Relaxed structures: I4/mmm TaNi2(001) on Fm-3m PbSe(100)

2 cells of TaNi2(001) on 1 of PbSe(100), with [110] along [011]; the film is strained by −2.0% and −2.0% in the plane and +1.6% along its normal. The learned potential PET-MAD placed the film on the substrate, for up to three pairs of terminations. DFT then relaxed up to 6 Å on each side of the interface, with the rest of the substrate held and the rest of the film rigid, and the same atoms of each slab alone.

The strained slab of I4/mmm TaNi2(001) alone (12 Ni and 6 Ta atoms), relaxed in r2SCAN+rVV10:
18
Lattice="4.3452 0 0 0 4.3452 0 0 0 24" pbc="T T F"
Ni 1.329 1.63 6.729
Ni 3.503 3.807 6.729
Ta 3.502 1.634 8.032
Ta 1.33 3.804 8.032
Ni 1.329 1.63 9.382
Ni 3.503 3.808 9.381
Ni 3.502 1.635 10.656
Ni 1.33 3.803 10.656
Ta 1.329 1.633 12.003
Ta 3.502 3.805 12.003
Ni 3.501 1.633 13.326
Ni 1.328 3.805 13.326
Ni 1.325 1.631 14.602
Ni 3.497 3.804 14.602
Ta 3.492 1.625 15.988
Ta 1.319 3.798 15.988
Ni 1.319 1.626 17.261
Ni 3.492 3.799 17.261
